Relaxed point defects in Y4Si2O7S3 (I41/amd)

Each is one defect in a periodic cell, named by the atoms that it adds and removes. Nearby atoms may have rearranged, and its site needn't be the most stable one. Unless it was free, the lattice is the bulk crystal's, which may come from another functional.

Si in place of one O atom (O27S12Si9Y16, charge -1, atomic moments summing to 0.5 μB), loosely relaxed in r2SCAN:
64
Lattice="5.8368 5.8368 -6.819 5.8368 5.8368 6.819 5.8368 -5.8368 -6.819" pbc="T T T"
O 10.033 -1.508 -9.67
Y 11.726 0.104 -9.105
Y 7.842 -0.92 -8.524
S 11.675 2.918 -8.404
Y 8.849 2.925 -8.106
Y 14.491 2.917 -8.059
O 7.27 1.298 -7.427
O 7.265 4.545 -7.426
O 16.076 4.527 -7.416
S 10.002 0.069 -6.904
O 7.285 -1.207 -6.26
O 8.988 2.92 -5.828
O 14.381 2.92 -5.801
Y 8.756 -2.91 -5.528
O 11.685 2.918 -5.472
Si 5.862 -4.437 -5.435
Si 5.861 -1.397 -5.431
Y 7.868 0.948 -5.163
S 5.856 2.919 -5.169
Y 7.865 4.889 -5.162
Y 15.514 4.894 -5.152
Si 10.229 2.919 -4.749
Si 13.134 2.92 -4.735
Y 11.713 6.028 -4.684
O 5.855 0.059 -4.578
O 5.856 5.78 -4.581
O 10.04 1.487 -4.008
O 13.317 4.341 -3.989
O 10.041 4.351 -4.008
Si 5.58 -2.921 -3.898
S 8.68 -1.172 -3.356
S 8.694 7.009 -3.366
S 14.456 6.983 -3.424
O 4.199 1.504 -2.85
O 7.513 1.517 -2.844
O 7.513 4.32 -2.845
O 11.65 6.036 -2.383
Y 5.895 -0.104 -2.282
Si 4.382 2.917 -2.071
Si 7.326 2.919 -2.054
O 11.672 8.756 -2.067
Y 2.003 0.92 -1.705
Y 9.681 0.913 -1.709
S 11.685 2.918 -1.734
Y 9.683 4.922 -1.706
O 5.851 2.918 -1.376
Si 11.672 7.3 -1.346
Si 11.668 10.213 -1.346
O 3.133 2.918 -1.011
O 8.573 2.92 -0.997
O 10.244 7.148 -0.595
S 4.164 -0.065 -0.079
S 7.541 -0.046 -0.054
S 7.543 5.904 -0.07
O 10.291 1.179 0.527
O 10.288 4.658 0.533
O 1.453 1.211 0.561
Y 8.851 2.919 1.311
S 5.742 2.9 1.697
Y 9.676 6.78 1.668
Y 5.88 5.641 2.131
O 7.482 7.335 2.83
S 8.609 4.69 3.392
O 5.808 5.638 4.433

Si in place of one O atom (O27S12Si9Y16, charge -3, atomic moments summing to 0.6 μB), loosely relaxed in r2SCAN:
64
Lattice="5.8368 5.8368 -6.819 5.8368 5.8368 6.819 5.8368 -5.8368 -6.819" pbc="T T T"
O 9.971 -1.49 -9.674
Y 11.792 0.404 -9.118
Y 7.828 -0.937 -8.513
Y 9.162 2.691 -8.228
Y 14.487 2.918 -8.014
S 11.896 3.004 -8.019
O 7.292 1.242 -7.43
O 16.065 4.513 -7.397
O 7.226 4.653 -7.38
S 9.988 0.065 -6.884
O 7.246 -1.276 -6.234
O 9 2.915 -5.847
O 14.398 2.917 -5.722
Y 8.76 -2.912 -5.513
Si 5.806 -4.382 -5.433
Si 5.815 -1.472 -5.402
O 11.675 2.815 -5.326
Y 7.84 0.943 -5.164
S 5.869 2.912 -5.158
Y 7.848 4.891 -5.181
Y 15.503 4.915 -5.127
Si 10.187 2.909 -4.718
Si 13.141 2.893 -4.667
O 5.842 0.01 -4.576
O 5.836 5.821 -4.594
Y 11.717 6.075 -4.647
O 9.955 1.486 -3.97
O 10.026 4.353 -4.001
O 13.28 4.325 -3.947
Si 5.478 -2.948 -3.827
S 14.243 6.971 -3.561
S 8.653 -1.179 -3.342
S 8.71 7.016 -3.347
O 7.544 4.314 -2.881
O 4.201 1.505 -2.834
O 7.469 1.494 -2.83
Y 5.924 -0.262 -2.283
O 11.619 6.026 -2.344
Si 4.373 2.937 -2.082
Si 7.301 2.929 -2.087
O 11.682 8.757 -2.02
Y 2.008 0.898 -1.661
Y 9.641 0.901 -1.701
S 11.664 2.905 -1.729
Y 9.658 4.913 -1.705
O 5.839 2.959 -1.389
Si 11.683 7.295 -1.31
Si 11.67 10.225 -1.317
O 3.128 2.925 -1.005
O 8.553 2.922 -1.022
O 10.256 7.155 -0.553
S 4.164 0.02 -0.023
S 7.545 0.037 0.001
S 7.566 5.859 -0.017
O 10.271 1.157 0.494
O 10.274 4.661 0.53
O 1.419 1.296 0.59
Y 8.808 2.918 1.273
S 5.695 2.964 1.718
Y 9.683 6.76 1.703
Y 5.867 5.668 2.142
O 7.519 7.312 2.894
S 8.573 4.661 3.414
O 5.772 5.628 4.429

Si in place of one S atom (O28S11Si9Y16, charge -2), loosely relaxed in r2SCAN:
64
Lattice="5.8368 5.8368 -6.819 5.8368 5.8368 6.819 5.8368 -5.8368 -6.819" pbc="T T T"
O 11.676 0.309 -11.213
O 9.989 -1.285 -9.574
Y 11.673 0.133 -8.925
Y 7.888 -0.942 -8.546
S 11.674 2.921 -8.538
Y 8.858 2.924 -8.083
Y 14.493 2.919 -8.085
O 7.263 1.309 -7.358
O 7.259 4.529 -7.353
O 16.087 4.53 -7.355
S 9.955 -0.04 -6.761
S 9.956 5.868 -6.765
S 13.391 5.876 -6.764
O 7.264 -1.279 -6.277
O 8.994 2.917 -5.838
O 14.354 2.918 -5.841
Si 5.839 -4.358 -5.523
Si 5.837 -1.479 -5.521
O 11.674 2.922 -5.441
Y 7.831 0.871 -5.072
Y 7.831 4.966 -5.071
Y 15.516 4.969 -5.072
O 5.838 -2.919 -4.8
Si 10.206 2.917 -4.752
Si 13.143 2.92 -4.754
Si 5.836 2.917 -4.631
Y 11.673 6.035 -4.602
O 5.837 -0.311 -4.39
O 10.019 1.507 -3.974
O 10.016 4.328 -3.973
O 13.334 4.329 -3.973
S 8.898 -1.257 -3.475
S 8.897 7.092 -3.474
S 14.464 7.095 -3.465
O 4.148 1.282 -2.759
O 7.53 1.283 -2.758
O 7.523 4.552 -2.755
Si 4.508 2.916 -2.438
Si 7.172 2.916 -2.431
O 11.677 6.026 -2.334
Y 5.839 -0.126 -2.099
O 11.673 8.755 -2.013
Y 2.05 0.943 -1.727
Y 9.627 0.939 -1.726
S 11.674 2.918 -1.693
Y 9.626 4.895 -1.724
O 5.838 2.908 -1.426
O 3.169 2.918 -1.253
O 8.506 2.917 -1.252
Si 11.676 7.287 -1.296
Si 11.674 10.223 -1.294
O 10.252 7.142 -0.538
S 7.556 5.803 0.051
O 1.429 1.28 0.542
O 10.248 1.279 0.541
O 10.246 4.555 0.544
Y 3.174 2.917 1.045
Y 8.501 2.913 1.05
S 5.832 2.914 1.666
Y 9.678 6.706 1.746
Y 5.843 5.631 2.222
O 7.496 7.346 2.844
S 8.611 4.579 3.347
O 5.837 5.648 4.487

Si in place of one S atom (O28S11Si9Y16, charge -1, atomic moments summing to 0.6 μB), relaxed in r2SCAN:
64
Lattice="5.8368 5.8368 -6.819 5.8368 5.8368 6.819 5.8368 -5.8368 -6.819" pbc="T T T"
O 11.676 0.239 -11.274
O 10 -1.313 -9.605
Y 11.673 0.159 -8.964
Y 7.886 -0.946 -8.545
S 11.674 2.918 -8.541
Y 8.87 2.924 -8.078
Y 14.48 2.92 -8.08
O 7.254 1.322 -7.328
O 7.25 4.516 -7.322
O 16.096 4.516 -7.324
S 9.97 -0.034 -6.786
O 7.272 -1.281 -6.281
O 9 2.917 -5.829
O 14.348 2.918 -5.832
Si 5.838 -4.367 -5.535
Si 5.837 -1.468 -5.532
O 11.674 2.923 -5.453
Y 7.912 0.846 -5.096
Y 7.909 4.988 -5.094
Y 15.44 4.989 -5.095
O 5.838 -2.918 -4.813
Si 13.131 2.919 -4.75
Si 10.218 2.917 -4.749
Si 5.837 2.916 -4.56
Y 11.674 6.037 -4.596
O 5.837 -0.238 -4.452
O 10.029 1.5 -3.98
O 10.024 4.334 -3.979
O 13.326 4.335 -3.979
S 8.882 -1.252 -3.463
S 8.88 7.087 -3.465
S 14.479 7.088 -3.459
O 4.158 1.309 -2.789
O 7.518 1.312 -2.79
O 7.513 4.524 -2.785
Si 4.512 2.916 -2.379
Si 7.166 2.917 -2.377
O 11.676 6.032 -2.323
Y 5.84 -0.153 -2.139
O 11.673 8.756 -2.01
Y 2.047 0.947 -1.728
Y 9.629 0.946 -1.728
S 11.675 2.919 -1.704
Y 9.628 4.89 -1.725
O 5.838 2.908 -1.37
Si 11.675 7.292 -1.286
Si 11.674 10.218 -1.283
O 3.177 2.918 -1.231
O 8.5 2.917 -1.23
O 10.26 7.155 -0.508
S 4.132 0.034 0.036
S 7.543 0.039 0.038
S 7.543 5.806 0.03
O 1.438 1.283 0.539
O 10.239 1.283 0.538
O 10.238 4.554 0.541
Y 3.163 2.921 1.069
Y 8.511 2.919 1.071
S 5.834 2.903 1.69
Y 9.599 6.683 1.723
Y 5.841 5.622 2.224
O 7.485 7.338 2.838
S 8.626 4.585 3.357
O 5.837 5.642 4.499

Si in place of one Y atom (O28S12Si9Y15, charge +1), loosely relaxed in r2SCAN:
64
Lattice="5.8368 5.8368 -6.819 5.8368 5.8368 6.819 5.8368 -5.8368 -6.819" pbc="T T T"
Si 11.65 1.469 -11.789
O 11.674 0.634 -10.327
O 9.607 -1.714 -9.868
Si 11.658 0.914 -8.665
Y 7.788 -1.056 -8.603
S 11.628 3.013 -8.436
Y 8.706 2.836 -8.131
Y 14.501 2.88 -8.122
O 16.08 4.518 -7.478
S 10.081 0.23 -7.403
O 7.276 4.665 -7.397
O 7.243 1.211 -7.263
O 7.28 -1.35 -6.264
O 8.988 2.916 -5.865
O 14.346 2.892 -5.842
Si 5.814 -1.415 -5.561
O 11.67 2.454 -5.481
S 5.853 3.093 -5.073
Y 8.004 4.928 -5.096
Y 15.361 4.871 -5.115
Y 7.775 0.996 -5.046
Si 10.233 2.845 -4.808
Si 13.099 2.833 -4.788
O 5.614 -2.781 -4.699
Y 11.697 6.123 -4.594
O 5.844 -0.131 -4.519
O 10.276 4.298 -4.122
O 13.068 4.277 -4.089
O 9.9 1.455 -4.005
S 8.745 -1.227 -3.505
S 9.163 7.028 -3.457
S 14.238 6.994 -3.491
S 2.966 -1.211 -3.447
O 7.92 4.088 -3.047
O 4.254 1.444 -2.818
O 7.414 1.419 -2.781
O 11.675 5.949 -2.25
Y 5.803 -0.115 -2.189
Si 4.348 2.934 -2.152
Si 7.336 2.916 -2.124
O 11.893 8.71 -1.985
Y 9.719 4.783 -1.823
Y 9.628 0.813 -1.709
Y 2.044 0.851 -1.723
S 11.655 2.718 -1.598
O 5.838 3.157 -1.574
Si 11.691 7.25 -1.254
Si 11.705 10.209 -1.348
O 3.162 2.878 -0.998
O 8.512 2.859 -0.96
S 7.425 6.081 -0.61
O 10.267 7.236 -0.506
S 7.546 -0.028 -0.04
S 4.134 0.117 0.018
O 10.221 4.666 0.494
O 10.35 1.028 0.979
O 1.365 1.188 1.073
Y 3.113 2.801 1.24
Y 8.693 2.838 1.28
S 5.898 3.163 1.525
Y 9.751 6.846 1.724
Y 5.831 5.783 2.125
O 7.593 7.27 2.813
O 5.84 5.578 4.354
